Relaxed point defects in MgGa2SiN4 (Pmn21)

Each is one defect in a periodic cell, named by the atoms that it adds and removes. Nearby atoms may have rearranged, and its site needn't be the most stable one. Unless it was free, the lattice is the bulk crystal's, which may come from another functional.

One interstitial N atom (Ga16Mg8N33Si8, charge +3), loosely relaxed in r2SCAN:
65
Lattice="6.4035 5.387 -5.0908 6.4035 -5.387 -5.0908 -6.4035 5.387 -5.0908" pbc="T T T"
N 4.968 3.68 -13.364
N 7.831 3.69 -13.357
Si 6.387 4.457 -12.727
N 6.395 4.314 -10.995
N 4.741 1.792 -10.912
N 8.202 1.795 -10.824
N 1.76 7.147 -10.789
N 3.194 4.646 -10.649
Si 3.542 0.746 -10.442
Mg 6.481 0.903 -10.218
Si 9.608 0.995 -10.192
Ga 4.796 3.614 -10.199
Ga 7.996 3.607 -10.201
Si 3.183 6.36 -10.168
Ga 1.599 8.983 -10.204
N 2.012 1.641 -10.066
Ga 1.59 3.758 -10.076
N 2.387 1.471 -8.77
N 3.533 0.85 -8.637
N 9.566 1.074 -8.455
N 3.195 6.479 -8.437
N 7.798 3.622 -8.267
N 5.001 -1.769 -8.247
N 7.853 -1.718 -8.235
N 4.958 3.616 -8.247
N -1.428 3.652 -8.24
N 1.383 3.755 -8.157
N -0.015 6.179 -8.17
N 6.426 0.722 -8.121
N -0.112 0.769 -8.072
Ga -1.556 7.241 -7.756
Mg 9.618 -0.823 -7.661
Mg 3.209 4.58 -7.665
Ga 1.58 7.203 -7.667
Mg 3.221 -1.009 -7.596
Si 6.411 -0.959 -7.625
Ga -1.699 1.817 -7.637
Ga 4.971 1.824 -7.572
Ga 8.002 1.795 -7.637
Si 6.405 4.427 -7.636
Si -0.063 4.537 -7.618
Ga 1.16 2.015 -7.378
N 6.419 -1.09 -5.884
N -0.018 4.371 -5.878
N 6.415 4.361 -5.9
N 4.642 -3.6 -5.685
N -1.794 1.74 -5.7
N 4.61 1.795 -5.702
N -3.155 4.537 -5.722
N 3.198 -0.712 -5.57
N 1.715 1.804 -5.561
N 3.22 4.702 -5.598
Mg 6.35 -4.534 -5.074
Ga 4.799 -1.775 -5.078
Mg -0.098 0.787 -5.138
Mg 6.398 0.87 -5.149
Si 3.209 0.963 -5.113
Ga -1.563 3.541 -5.092
Ga 1.633 3.748 -5.102
Ga 4.79 3.662 -5.108
N 3.218 1.06 -3.352
Ga 1.518 1.801 -3.061
N -0.029 0.735 -3.029
Mg 3.175 -0.895 -2.708
Ga -1.613 1.789 -2.526

One interstitial N atom (Ga16Mg8N33Si8, charge -1), loosely relaxed in r2SCAN:
65
Lattice="6.4035 5.387 -5.0908 6.4035 -5.387 -5.0908 -6.4035 5.387 -5.0908" pbc="T T T"
N 5.786 5.57 -13.475
N 4.922 3.345 -13.298
N 7.836 3.586 -13.307
Mg 3.355 4.619 -12.812
Si 6.312 4.192 -12.72
N 6.408 4.308 -10.983
N 1.798 1.784 -10.793
N 8.184 1.766 -10.778
N 1.777 7.165 -10.768
N 4.639 1.731 -10.739
N 3.228 4.687 -10.695
Mg 6.424 0.872 -10.199
Ga 1.63 3.63 -10.167
Ga 4.783 3.605 -10.186
Ga 8.029 3.615 -10.187
Si 3.216 6.364 -10.181
Ga 1.594 9.006 -10.16
Si 3.193 0.972 -10.148
Si 9.628 1.012 -10.147
N 3.216 1.079 -8.408
N 9.564 1.185 -8.421
N 3.24 6.474 -8.441
N 0.053 1.498 -8.272
N 5.001 -1.72 -8.226
N 7.874 -1.701 -8.205
N 4.971 3.641 -8.238
N 7.808 3.646 -8.25
N -1.485 3.839 -8.217
N 1.508 3.775 -8.218
N 6.405 0.753 -8.11
N 0.038 6.135 -8.103
Mg 3.188 -0.843 -7.679
Si 6.43 -0.925 -7.609
Ga 4.825 1.794 -7.621
Ga 7.964 1.815 -7.622
Ga 1.702 1.939 -7.591
Ga -1.65 1.966 -7.625
Si 0.028 4.468 -7.624
Si 6.398 4.452 -7.644
Mg 3.259 4.601 -7.624
Ga -1.63 6.996 -7.596
Ga 1.626 7.142 -7.625
N 6.422 -1.029 -5.87
N 0.023 4.345 -5.875
N 6.415 4.33 -5.915
N 4.613 -3.557 -5.709
N -1.774 1.806 -5.689
N 1.803 1.809 -5.652
N 4.634 1.767 -5.684
N 3.194 -0.708 -5.603
N -3.212 4.668 -5.533
N 3.243 4.698 -5.517
Mg 0.008 0.877 -5.188
Mg 6.38 -4.494 -5.128
Ga 4.803 -1.729 -5.065
Mg 6.409 0.882 -5.096
Si 3.208 0.965 -5.072
Ga -1.593 3.643 -5.074
Ga 1.641 3.651 -5.055
Ga 4.831 3.623 -5.034
N 3.149 1.012 -3.337
N -0.002 0.758 -3.049
Ga 1.6 1.823 -2.55
Mg 3.128 -0.838 -2.539
Ga -1.574 1.826 -2.548

One interstitial N atom (Ga16Mg8N33Si8, charge -3), loosely relaxed in r2SCAN:
65
Lattice="6.4035 5.387 -5.0908 6.4035 -5.387 -5.0908 -6.4035 5.387 -5.0908" pbc="T T T"
N 4.939 3.634 -13.353
N 7.821 3.637 -13.337
Si 6.365 4.384 -12.733
N 6.386 4.274 -10.988
N 3.298 4.729 -10.895
N 1.725 1.802 -10.777
N 8.223 1.794 -10.809
N 1.749 7.197 -10.827
N 4.515 1.836 -10.693
Mg 6.367 0.961 -10.361
Ga 1.63 3.726 -10.385
Si 9.627 0.985 -10.195
Ga 8.027 3.615 -10.189
Ga 4.733 3.655 -10.176
Si 3.144 6.34 -10.198
Ga 1.585 9.005 -10.198
Si 3.135 0.97 -10.143
Mg 0.082 6.125 -10.052
N 1.339 4.888 -9.013
N 9.612 1.164 -8.46
N 3.269 6.54 -8.459
N 7.816 -1.777 -8.357
N 3.191 0.955 -8.4
N 4.949 -1.752 -8.32
N -1.297 3.633 -8.286
N 6.397 0.776 -8.23
N 4.919 3.647 -8.22
N 7.803 3.66 -8.245
N -0.029 0.664 -8.133
Mg 9.579 -0.803 -7.871
N -0.137 6.308 -7.856
Si 6.385 -0.938 -7.79
Ga 7.964 1.802 -7.664
Mg -3.132 4.483 -7.69
Si 0.218 4.46 -7.691
Mg 3.014 4.532 -7.746
Ga 1.575 7.138 -7.683
Mg 3.218 -0.938 -7.644
Ga -1.55 1.817 -7.643
Ga 4.787 1.758 -7.636
Si 6.364 4.437 -7.626
Ga 1.592 1.528 -7.457
Ga -1.687 7.242 -7.537
N 1.496 3.3 -7.27
N 6.348 -1.063 -6.097
N 6.374 4.328 -5.891
N -0.127 4.469 -5.844
N 4.662 -3.626 -5.712
N 4.628 1.708 -5.664
N -1.804 1.794 -5.717
N -3.274 4.694 -5.616
N 3.264 -0.803 -5.542
N 1.724 1.452 -5.481
N 3.232 4.695 -5.526
Ga 1.53 3.525 -5.335
Ga -1.648 3.655 -5.15
Mg 6.395 -4.53 -5.123
Ga 4.887 -1.799 -5.119
Mg -0.102 0.801 -5.089
Ga 4.761 3.579 -5.115
Si 3.226 0.866 -5.004
N 3.214 1.017 -3.268
N -0.027 0.727 -3.011
Ga -1.574 1.822 -2.561
Ga 1.573 1.787 -2.6

One interstitial N atom (Ga16Mg8N33Si8, charge +2, atomic moments summing to 0.7 μB), loosely relaxed in r2SCAN:
65
Lattice="6.4035 5.387 -5.0908 6.4035 -5.387 -5.0908 -6.4035 5.387 -5.0908" pbc="T T T"
N 5.02 3.67 -13.308
Si 6.156 4.669 -12.548
N 6.356 4.409 -10.882
N 1.765 1.786 -10.767
N 4.635 1.791 -10.77
N 8.167 1.786 -10.785
N 1.781 7.105 -10.842
N 3.204 4.662 -10.681
Ga 1.712 8.982 -10.634
Mg 6.379 0.864 -10.207
Si 3.197 1.002 -10.18
Si 9.619 0.977 -10.17
Ga 1.605 3.628 -10.179
Ga 8.019 3.649 -10.165
Si 3.212 6.331 -10.194
Ga 4.755 3.614 -10.139
N 1.777 8.632 -8.54
N 3.205 1.113 -8.436
N 9.596 1.067 -8.44
N 3.235 6.367 -8.434
N 4.99 -1.762 -8.24
N 7.833 -1.75 -8.242
N 4.997 3.635 -8.223
N 7.838 3.639 -8.202
N -1.44 3.663 -8.243
N 1.425 3.653 -8.233
N 6.38 0.721 -8.134
N -0.081 0.85 -8.091
N -0.024 6.109 -8.131
N 1.436 -1.179 -7.905
Mg 9.578 -0.856 -7.688
Ga 7.968 1.737 -7.707
Si 6.419 -0.962 -7.629
Mg 3.446 -0.686 -7.551
Ga 1.585 1.822 -7.624
Ga 4.838 1.817 -7.628
Ga -1.674 1.874 -7.616
Si -0.014 4.416 -7.622
Mg 3.234 4.45 -7.646
Si 6.398 4.467 -7.636
Ga 1.632 6.807 -7.56
Ga -1.579 7.206 -7.608
N 6.401 -1.046 -5.889
N 0 4.343 -5.885
N 6.423 4.36 -5.879
N 4.621 -3.602 -5.692
N -1.792 1.794 -5.676
N 1.781 1.791 -5.689
N 4.641 1.795 -5.681
N -3.168 4.707 -5.631
N 3.216 4.682 -5.567
N 3.211 -0.69 -5.516
Mg 6.397 -4.49 -5.119
Ga 4.809 -1.772 -5.086
Mg 6.399 0.867 -5.14
Mg 0.002 0.96 -5.066
Si 3.206 1.019 -5.061
Ga -1.609 3.634 -5.088
Ga 1.618 3.634 -5.092
Ga 4.812 3.636 -5.086
N 3.218 1.142 -3.33
N 0.005 0.756 -3.011
Mg 3.232 -0.777 -2.674
Ga -1.589 1.789 -2.537
Ga 1.592 1.809 -2.526

One interstitial N atom (Ga16Mg8N33Si8, charge -2, atomic moments summing to 0.8 μB), loosely relaxed in r2SCAN:
65
Lattice="6.4035 5.387 -5.0908 6.4035 -5.387 -5.0908 -6.4035 5.387 -5.0908" pbc="T T T"
N 4.944 3.633 -13.349
N 7.82 3.638 -13.335
Si 6.368 4.39 -12.73
N 6.392 4.292 -10.984
N 3.287 4.725 -10.868
N 1.731 1.79 -10.79
N 8.214 1.788 -10.804
N 1.749 7.162 -10.798
N 4.53 1.826 -10.714
Ga 1.63 3.699 -10.432
Mg 6.369 0.953 -10.334
Si 3.145 0.966 -10.158
Si 9.622 0.987 -10.188
Ga 4.744 3.65 -10.179
Ga 8.021 3.61 -10.183
Si 3.186 6.353 -10.209
Ga 1.585 8.994 -10.194
Mg 0.071 6.116 -10.048
N 1.331 4.71 -8.939
N 9.606 1.15 -8.453
N 3.25 6.523 -8.463
N 3.198 0.969 -8.414
N 4.947 -1.757 -8.307
N 7.813 -1.767 -8.337
N -1.338 3.635 -8.271
N 6.394 0.772 -8.222
N 4.925 3.644 -8.223
N 7.804 3.645 -8.239
N -0.031 0.673 -8.138
N -0.123 6.281 -7.896
Si 6.378 -0.933 -7.774
Mg 9.587 -0.808 -7.849
Si 0.133 4.462 -7.653
Mg 3.081 4.555 -7.714
Ga 1.578 7.156 -7.667
Mg 3.214 -0.927 -7.648
Ga -1.563 1.812 -7.648
Ga 4.795 1.763 -7.635
Ga 7.962 1.789 -7.65
Si 6.37 4.433 -7.628
Ga -1.679 7.234 -7.555
Ga 1.597 1.531 -7.513
N 1.494 3.331 -7.35
N 6.344 -1.046 -6.074
N 6.381 4.327 -5.892
N -0.112 4.45 -5.839
N 4.652 -3.618 -5.708
N 4.637 1.716 -5.668
N -1.786 1.799 -5.719
N -3.268 4.683 -5.615
N 3.237 -0.776 -5.547
N 1.738 1.557 -5.54
N 3.232 4.693 -5.531
Ga 1.558 3.57 -5.3
Mg 6.391 -4.53 -5.132
Ga 4.863 -1.786 -5.113
Mg -0.073 0.822 -5.101
Ga 4.777 3.581 -5.109
Ga -1.653 3.652 -5.135
Si 3.221 0.898 -5.025
N 3.203 1.03 -3.289
N -0.027 0.725 -3.023
Mg 3.243 -0.893 -2.604
Ga -1.582 1.814 -2.562
Ga 1.568 1.786 -2.604

One interstitial Mg atom (Ga16Mg9N32Si8, charge +2), loosely relaxed in r2SCAN:
65
Lattice="6.4035 5.387 -5.0908 6.4035 -5.387 -5.0908 -6.4035 5.387 -5.0908" pbc="T T T"
N 4.982 3.624 -13.33
N 7.823 3.625 -13.33
Si 6.403 4.45 -12.75
N 6.403 4.378 -10.999
N 4.595 1.768 -10.779
N 8.208 1.768 -10.78
N 1.808 7.117 -10.771
N 1.704 1.808 -10.713
N 3.301 4.717 -10.719
Ga 1.778 3.756 -10.273
Mg 6.402 0.893 -10.192
Ga 4.824 3.604 -10.213
Ga 7.981 3.603 -10.212
Ga 1.631 8.939 -10.166
Si 3.175 0.975 -10.148
Si 9.629 0.976 -10.148
Si 3.233 6.37 -10.145
Mg 0.001 2.465 -9.345
N 3.201 1.063 -8.412
N 9.604 1.063 -8.412
N 3.204 6.428 -8.405
N -1.398 3.603 -8.268
N 1.396 3.603 -8.267
N 4.958 3.593 -8.278
N 7.846 3.593 -8.278
N 4.973 -1.757 -8.197
N 7.831 -1.757 -8.195
N -0.001 0.769 -8.185
N 6.402 0.718 -8.084
N -0.001 6.137 -8.122
Mg 3.176 -0.854 -7.719
Mg 9.629 -0.854 -7.72
Si 6.402 4.312 -7.673
Mg 3.207 4.508 -7.655
Si 6.402 -0.96 -7.596
Ga 4.812 1.764 -7.622
Ga 7.993 1.764 -7.623
Si -0.001 4.487 -7.596
Ga -1.592 7.173 -7.627
Ga 1.59 7.173 -7.628
Ga -1.662 1.742 -7.524
Ga 1.661 1.743 -7.523
N 6.402 4.064 -5.952
N -0.001 4.368 -5.87
N 6.401 -1.092 -5.83
N 4.592 1.73 -5.68
Mg 6.401 -4.813 -5.627
N 4.696 -3.579 -5.623
N 3.101 -0.67 -5.628
N -1.744 1.802 -5.618
N 1.74 1.802 -5.617
N -3.227 4.675 -5.561
N 3.224 4.675 -5.561
Ga 4.622 -1.632 -5.177
Mg 6.402 0.89 -5.129
Si 3.167 0.984 -5.054
Ga 4.769 3.552 -5.075
Ga -1.605 3.658 -5.059
Ga 1.603 3.658 -5.058
Mg -0.002 0.861 -5.028
N 3.197 1.041 -3.314
N -0.001 0.684 -2.879
Mg 3.194 -0.879 -2.564
Ga -1.615 1.794 -2.531
Ga 1.612 1.794 -2.53

One interstitial Ga atom (Ga17Mg8N32Si8, charge +3), loosely relaxed in r2SCAN:
65
Lattice="6.4035 5.387 -5.0908 6.4035 -5.387 -5.0908 -6.4035 5.387 -5.0908" pbc="T T T"
N 7.793 3.645 -13.335
N 4.952 3.576 -13.228
Si 6.385 4.403 -12.693
Mg 3.195 4.527 -12.697
N 6.408 4.353 -10.953
N 1.765 1.747 -10.761
N 4.63 1.747 -10.756
N 8.181 1.753 -10.809
N 1.747 7.188 -10.848
N 3.197 4.706 -10.55
Mg 6.428 0.853 -10.28
Si 3.198 6.487 -10.26
Si 3.196 0.948 -10.175
Si 9.602 0.953 -10.218
Ga 1.576 3.581 -10.226
Ga 4.816 3.583 -10.225
Ga 8.01 3.593 -10.184
Ga 1.612 9.014 -10.186
N 9.601 1.016 -8.472
N 3.197 6.694 -8.529
N 3.196 1.056 -8.407
Mg 3.192 4.78 -8.394
N -1.38 3.61 -8.253
N 7.771 3.609 -8.252
N 5.003 -1.741 -8.245
N -0.092 0.667 -8.181
N 6.492 0.663 -8.187
N 1.516 3.569 -8.18
N 4.871 3.566 -8.171
N 7.846 -1.813 -8.144
N 0.021 6.092 -8.133
Ga 1.445 1.62 -7.764
Ga 4.951 1.605 -7.776
Mg 3.195 -0.919 -7.684
Ga -1.619 1.78 -7.685
Ga 8.015 1.78 -7.685
Si 6.415 -0.988 -7.606
Si 0.025 4.414 -7.614
Si 6.368 4.414 -7.61
Ga -1.596 7.099 -7.614
Ga 1.572 7.208 -7.646
Ga 3.214 3.038 -6.758
N 6.39 -1.034 -5.867
N 0 4.326 -5.881
N 6.395 4.328 -5.878
N -1.756 1.802 -5.758
N 1.84 1.829 -5.764
N 4.561 1.826 -5.762
N 4.619 -3.634 -5.718
N 3.197 -0.75 -5.587
N -3.206 4.664 -5.572
N 3.199 4.574 -5.541
Mg 6.373 -4.531 -5.184
Ga 4.788 -1.794 -5.094
Mg -0.016 0.886 -5.136
Si 3.198 0.892 -5.061
Mg 6.41 0.886 -5.136
Ga -1.62 3.627 -5.096
Ga 1.491 3.651 -4.937
Ga 4.909 3.653 -4.928
N 3.198 1.016 -3.341
N -0.031 0.704 -3.043
Mg 3.196 -0.911 -2.585
Ga -1.581 1.821 -2.555
Ga 1.587 1.712 -2.526

One interstitial Ga atom (Ga17Mg8N32Si8, charge +1), loosely relaxed in r2SCAN:
65
Lattice="6.4035 5.387 -5.0908 6.4035 -5.387 -5.0908 -6.4035 5.387 -5.0908" pbc="T T T"
N 4.992 3.652 -13.31
N 7.814 3.651 -13.309
Si 6.403 4.416 -12.625
N 1.908 1.798 -10.958
N 6.402 4.233 -10.902
N 4.661 1.748 -10.758
N 8.142 1.747 -10.758
N 1.751 7.165 -10.787
N 3.211 4.679 -10.686
Ga 1.642 3.612 -10.282
Mg 6.401 0.869 -10.198
Si 3.212 0.968 -10.207
Si 9.591 0.968 -10.208
Ga 4.773 3.585 -10.169
Ga 8.032 3.584 -10.17
Ga 1.588 9.015 -10.17
Si 3.13 6.342 -10.143
Ga 0.005 2.073 -9.046
N 3.202 1.067 -8.441
N 9.604 1.068 -8.443
N 3.11 6.406 -8.425
N 4.973 -1.723 -8.24
N 7.833 -1.723 -8.238
N -1.414 3.59 -8.21
N 1.409 3.586 -8.211
N 4.953 3.613 -8.242
N 7.851 3.613 -8.242
N 6.403 0.736 -8.132
N -0.001 6.119 -8.115
Mg 3.191 -0.853 -7.689
Mg 9.615 -0.852 -7.69
Si 6.402 4.368 -7.686
Mg 3.202 4.523 -7.656
Si 6.402 -0.936 -7.633
N 0.001 0.789 -7.555
Ga 4.832 1.774 -7.638
Ga 7.974 1.774 -7.638
Si -0.002 4.468 -7.587
Ga -1.565 7.186 -7.601
Ga 1.563 7.185 -7.601
Ga -1.775 1.772 -7.412
Ga 1.777 1.771 -7.407
N 4.489 -3.588 -5.871
N 6.402 -1.013 -5.897
N -0.001 4.332 -5.869
N 6.401 4.285 -5.937
N 4.649 1.777 -5.696
N 3.191 -0.71 -5.593
N -3.216 4.663 -5.568
N 3.213 4.663 -5.568
N -1.836 1.799 -5.534
N 1.834 1.799 -5.53
Ga 4.761 -1.779 -5.186
Mg -0.001 0.838 -5.225
Mg 6.402 0.878 -5.115
Ga 4.812 3.628 -5.079
Ga -1.625 3.668 -5.069
Ga 1.622 3.668 -5.066
Si 3.271 0.953 -5.049
N 3.292 1.019 -3.332
N -0.001 0.729 -3.006
Ga -1.686 1.814 -2.699
Ga 1.683 1.813 -2.697
Mg 3.197 -0.864 -2.564
Mg -0.006 0.896 -0.854

One interstitial Ga atom (Ga17Mg8N32Si8, charge +2, atomic moments summing to 0.8 μB), loosely relaxed in r2SCAN:
65
Lattice="6.4035 5.387 -5.0908 6.4035 -5.387 -5.0908 -6.4035 5.387 -5.0908" pbc="T T T"
N 4.986 3.639 -13.325
N 7.819 3.639 -13.324
Si 6.402 4.419 -12.687
N 6.402 4.315 -10.951
N 1.828 1.793 -10.842
N 4.635 1.763 -10.771
N 8.169 1.763 -10.772
N 1.779 7.152 -10.781
N 3.244 4.694 -10.696
Ga 1.688 3.683 -10.307
Mg 6.402 0.887 -10.204
Si 3.213 0.964 -10.176
Si 9.592 0.964 -10.177
Ga 4.796 3.597 -10.189
Ga 8.009 3.597 -10.189
Ga 1.609 8.991 -10.174
Si 3.169 6.352 -10.137
Ga -0.002 2.261 -9.11
N 3.208 1.059 -8.426
N 9.597 1.059 -8.426
N 3.147 6.41 -8.41
N 4.956 3.604 -8.26
N 7.848 3.603 -8.26
N 4.972 -1.74 -8.216
N 7.832 -1.739 -8.216
N -1.389 3.569 -8.24
N 1.387 3.569 -8.24
N 6.402 0.733 -8.13
N -0.001 6.124 -8.113
N -0.001 0.791 -7.836
Mg 3.183 -0.857 -7.703
Mg 9.621 -0.857 -7.703
Si 6.402 4.337 -7.681
Mg 3.204 4.507 -7.662
Si 6.402 -0.935 -7.628
Ga 4.829 1.769 -7.631
Ga 7.976 1.768 -7.632
Si -0.001 4.484 -7.577
Ga -1.578 7.182 -7.614
Ga 1.575 7.182 -7.614
Ga -1.754 1.736 -7.43
Ga 1.752 1.736 -7.431
N 6.402 -1.005 -5.884
N 6.402 4.206 -5.94
N -0.002 4.346 -5.863
N 4.573 -3.595 -5.751
N 4.622 1.765 -5.69
N 3.157 -0.693 -5.605
N -1.793 1.793 -5.553
N 1.79 1.793 -5.553
N -3.209 4.666 -5.57
N 3.207 4.666 -5.57
Ga 4.712 -1.704 -5.217
Mg -0.001 0.849 -5.108
Mg 6.402 0.905 -5.115
Ga 4.792 3.604 -5.083
Ga -1.616 3.661 -5.056
Ga 1.613 3.661 -5.056
Si 3.232 0.965 -5.046
N 3.254 1.023 -3.319
N -0.001 0.713 -2.944
Mg 3.197 -0.88 -2.572
Ga -1.66 1.805 -2.628
Ga 1.658 1.805 -2.628
Mg -0.001 0.778 -0.781

One interstitial Si atom (Ga16Mg8N32Si9, charge +4), loosely relaxed in r2SCAN:
65
Lattice="6.4035 5.387 -5.0908 6.4035 -5.387 -5.0908 -6.4035 5.387 -5.0908" pbc="T T T"
N 7.863 3.656 -13.378
N 5.004 3.587 -13.173
Si 6.489 4.468 -12.762
N 6.497 4.379 -11.023
N 1.75 1.672 -10.882
N 4.652 1.671 -10.887
Ga 1.525 3.536 -10.868
Ga 4.869 3.537 -10.918
N 8.183 1.751 -10.771
N 1.786 7.071 -10.756
N 3.206 4.413 -10.358
Si 3.203 0.922 -10.322
Mg 6.421 0.833 -10.242
Ga 8.015 3.595 -10.16
Mg 0.031 6.209 -10.171
Ga 1.607 8.953 -10.216
Si 9.605 1.066 -10.056
Si 3.204 6.329 -10.088
Si 3.21 3.32 -8.869
N 3.205 1.487 -8.603
N 3.202 6.492 -8.381
N 4.946 -1.731 -8.288
N 9.605 1.207 -8.347
N 0.007 0.748 -8.16
N 6.398 0.747 -8.157
N -1.304 3.618 -8.232
N 7.705 3.617 -8.23
N 7.8 -1.802 -8.088
Mg 9.6 -0.807 -8.1
N 1.684 3.661 -8.089
N 4.717 3.665 -8.068
N 0.088 6.094 -8.117
Mg 3.203 -0.868 -7.703
Si 6.323 -0.923 -7.67
Ga -1.561 7.001 -7.742
Ga -1.557 1.8 -7.59
Ga 7.961 1.8 -7.59
Si 0.107 4.431 -7.62
Si 6.296 4.43 -7.614
Ga 1.592 7.236 -7.628
Ga 1.502 1.76 -7.533
Ga 4.904 1.76 -7.526
Mg 3.2 4.954 -7.124
N 6.308 -1.009 -5.93
N 0.042 4.278 -5.879
N 6.363 4.275 -5.873
N 4.622 -3.636 -5.681
N -1.783 1.685 -5.665
N 3.2 -0.765 -5.609
N 1.766 1.721 -5.632
N 4.637 1.719 -5.626
N -3.202 4.621 -5.564
Mg 6.383 -4.556 -5.153
N 3.201 4.662 -5.184
Ga 4.787 -1.792 -5.07
Mg -0.03 0.82 -5.077
Si 3.2 0.893 -5.08
Ga -1.605 3.567 -5.126
Ga 1.577 3.546 -5.015
Ga 4.822 3.546 -5.016
N 3.199 0.966 -3.353
N -0.086 0.707 -3.021
Mg 3.2 -0.963 -2.596
Ga 1.561 1.622 -2.644
Ga -1.592 1.849 -2.538

One interstitial Si atom (Ga16Mg8N32Si9, charge +3, atomic moments summing to 0.7 μB), loosely relaxed in r2SCAN:
65
Lattice="6.4035 5.387 -5.0908 6.4035 -5.387 -5.0908 -6.4035 5.387 -5.0908" pbc="T T T"
N 7.844 3.672 -13.351
N 4.993 3.563 -13.277
Si 6.409 4.413 -12.741
N 6.419 4.348 -10.997
N 3.204 4.756 -10.863
N 1.75 1.704 -10.837
N 4.652 1.706 -10.834
N 8.189 1.763 -10.804
N 1.756 7.177 -10.78
Ga 1.656 3.616 -10.574
Ga 4.75 3.617 -10.562
Si 3.201 0.916 -10.307
Mg 6.437 0.851 -10.249
Ga 7.997 3.596 -10.186
Mg 0.05 6.219 -10.164
Si 3.202 6.398 -10.217
Ga 1.587 9.005 -10.202
Si 9.605 1.043 -10.102
Si 3.196 2.977 -8.721
N 3.2 1.224 -8.456
N 3.202 6.497 -8.475
N 9.605 1.203 -8.398
N 4.963 -1.715 -8.26
N -1.302 3.617 -8.254
N 7.706 3.617 -8.255
N 7.815 -1.823 -8.184
N -0.047 0.706 -8.156
N 6.45 0.706 -8.157
N 1.667 3.583 -8.104
N 4.735 3.583 -8.119
N 0.083 6.09 -8.114
Mg 9.607 -0.798 -7.905
Si 6.398 -0.973 -7.65
Mg 3.201 -0.863 -7.678
Ga -1.566 7.072 -7.694
Ga 1.603 7.232 -7.661
Ga -1.58 1.808 -7.609
Ga 7.983 1.808 -7.61
Si 0.083 4.43 -7.611
Si 6.321 4.43 -7.614
Ga 1.433 1.645 -7.474
Ga 4.968 1.647 -7.478
Mg 3.204 4.935 -7.267
N 6.389 -1.039 -5.906
N 0.053 4.304 -5.886
N 6.348 4.303 -5.889
N 4.618 -3.624 -5.713
N -1.757 1.791 -5.688
N 3.202 -0.765 -5.582
N 1.762 1.71 -5.612
N 4.64 1.711 -5.616
N -3.202 4.632 -5.586
N 3.202 4.673 -5.305
Mg 6.369 -4.537 -5.158
Ga 4.811 -1.791 -5.094
Mg -0.052 0.832 -5.074
Si 3.202 0.892 -5.05
Ga -1.588 3.618 -5.111
Ga 1.601 3.567 -5.032
Ga 4.802 3.566 -5.032
N 3.203 0.979 -3.324
N -0.084 0.703 -3.024
Mg 3.202 -0.953 -2.615
Ga 1.566 1.683 -2.606
Ga -1.604 1.846 -2.57

N in place of one Mg atom (Ga16Mg7N33Si8, charge +1), loosely relaxed in r2SCAN:
64
Lattice="6.4035 5.387 -5.0908 6.4035 -5.387 -5.0908 -6.4035 5.387 -5.0908" pbc="T T T"
N 4.947 3.576 -13.3
N 7.866 3.575 -13.3
Si 6.407 4.304 -12.765
N 6.406 4.403 -11.029
N 1.916 1.802 -10.812
N 4.687 1.783 -10.752
N 8.124 1.783 -10.752
N 1.767 7.19 -10.773
N 3.195 4.662 -10.645
Mg 6.405 0.831 -10.193
Si 3.259 0.961 -10.175
Si 9.552 0.961 -10.175
Ga 1.593 3.579 -10.196
Ga 4.808 3.642 -10.166
Ga 8.004 3.642 -10.166
Si 3.204 6.351 -10.185
Ga 1.695 9.014 -10.125
N 0.003 0.566 -10.009
N 0.003 0.532 -8.547
N 3.24 1.037 -8.431
N 9.571 1.037 -8.43
N 3.216 6.455 -8.446
N 4.984 -1.765 -8.251
N 7.828 -1.765 -8.251
N -1.416 3.604 -8.251
N 1.421 3.604 -8.251
N 5.01 3.672 -8.153
N 7.803 3.672 -8.153
N 6.406 0.734 -8.105
N 0.003 6.091 -8.126
Ga -1.643 1.788 -7.711
Ga 1.647 1.787 -7.712
Mg 3.194 4.54 -7.687
Si 6.406 -0.963 -7.636
Mg 3.229 -0.878 -7.642
Mg 9.583 -0.878 -7.642
Ga 4.835 1.795 -7.626
Ga 7.976 1.795 -7.625
Si 0.002 4.41 -7.633
Si 6.406 4.55 -7.583
Ga -1.595 7.122 -7.617
Ga 1.6 7.121 -7.617
N 6.406 -1.06 -5.896
N 0.002 4.32 -5.896
N -1.756 1.739 -5.754
N 1.761 1.739 -5.755
N 4.491 -3.585 -5.721
N 4.64 1.803 -5.682
N 3.214 -0.725 -5.554
N 6.406 4.615 -5.617
N -3.165 4.664 -5.587
N 3.17 4.665 -5.587
Ga 4.816 -1.808 -5.105
Mg 0.002 0.891 -5.093
Mg 6.405 0.85 -5.126
Si 3.204 0.964 -5.094
Ga -1.591 3.588 -5.104
Ga 1.595 3.588 -5.103
Ga 4.713 3.628 -5.034
N 3.192 1.069 -3.356
N 0.003 0.788 -3.022
Mg 3.214 -0.847 -2.597
Ga -1.591 1.793 -2.509
Ga 1.596 1.793 -2.509
